Relaxed surfaces of BaRu2Sb2 (I4/mmm)

Miller indices refer to the conventional cell with roughly a = 4.5 Å, c = 12.4 Å. A slab's termination, or an adsorbate's site, needn't be the most stable one. Unless it was free, the lattice is the bulk crystal's, which may come from another functional.

A (100) slab (4 Ba, 8 Ru and 8 Sb atoms), relaxed in RPBE with the first 10 atoms held:
20
Lattice="4.5249 0 0 0 12.513 0 0 0 22.5873" pbc="T T F"
Sb 2.262 1.815 10.162
Ru 0 3.128 10.162
Ba 2.262 6.257 10.162
Ru 0 9.385 10.162
Sb 2.262 10.698 10.162
Ba 0 0 12.425
Ru 2.262 3.128 12.425
Sb 0 4.442 12.425
Sb 0 8.071 12.425
Ru 2.262 9.385 12.425
Sb 0 4.457 7.837
Sb 0 8.056 7.837
Ba 0 0 7.929
Ru 2.262 3.249 8.08
Ru 2.262 9.264 8.08
Ru 0 3.008 14.507
Ru 0 9.505 14.507
Ba 2.262 6.257 14.658
Sb 2.262 1.8 14.751
Sb 2.262 10.714 14.751

A (100) slab (4 Ba, 8 Ru and 8 Sb atoms), relaxed in RPBE with the first 10 atoms held:
20
Lattice="4.5249 0 0 0 12.513 0 0 0 22.5873" pbc="T T F"
Sb 0 4.457 6.587
Sb 0 8.056 6.587
Ba 0 0 6.679
Ru 2.262 3.249 6.83
Ru 2.262 9.264 6.83
Sb 2.262 1.815 8.912
Ru 0 3.128 8.912
Ba 2.262 6.257 8.912
Ru 0 9.385 8.912
Sb 2.262 10.698 8.912
Sb 0 4.521 11.089
Sb 0 7.992 11.089
Ru 2.262 3.165 11.196
Ru 2.262 9.348 11.196
Ba 0 0 11.512
Ru 0 3.255 13.276
Ru 0 9.258 13.276
Ba 2.262 6.257 13.525
Sb 2.262 2.065 13.621
Sb 2.262 10.448 13.621

A (100) slab with H added as an adsorbate (8 Ba, 1 H, 16 Ru and 16 Sb atoms), relaxed in RPBE with the first 20 atoms held:
41
Lattice="9.0498 0 0 0 12.513 0 0 0 22.5873" pbc="T T F"
Sb 0 4.457 6.587
Sb 4.525 4.457 6.587
Sb 0 8.056 6.587
Sb 4.525 8.056 6.587
Ba 0 0 6.679
Ba 4.525 0 6.679
Ru 2.262 3.249 6.83
Ru 6.787 3.249 6.83
Ru 2.262 9.264 6.83
Ru 6.787 9.264 6.83
Sb 2.262 1.815 8.912
Sb 6.787 1.815 8.912
Ru 0 3.128 8.912
Ru 4.525 3.128 8.912
Ba 2.262 6.257 8.912
Ba 6.787 6.257 8.912
Ru 0 9.385 8.912
Ru 4.525 9.385 8.912
Sb 2.262 10.698 8.912
Sb 6.787 10.698 8.912
Sb 4.525 7.94 11.042
Sb 0 4.516 11.108
Sb 4.525 4.513 11.105
Sb 0 7.962 11.055
Ru 2.261 3.15 11.202
Ru 6.788 3.15 11.202
Ru 2.274 9.311 11.184
Ru 6.776 9.311 11.184
Ba 4.525 0.054 11.491
Ba 0 12.437 11.564
Ru 0 9.227 13.232
Ru 0 3.242 13.287
Ru 4.525 3.235 13.283
Ru 4.525 9.081 13.311
Sb 2.259 2.044 13.615
Sb 6.791 2.044 13.615
Ba 2.281 6.467 13.609
Ba 6.768 6.467 13.609
Sb 2.294 10.315 13.664
Sb 6.756 10.315 13.664
H 4.525 8.08 14.641
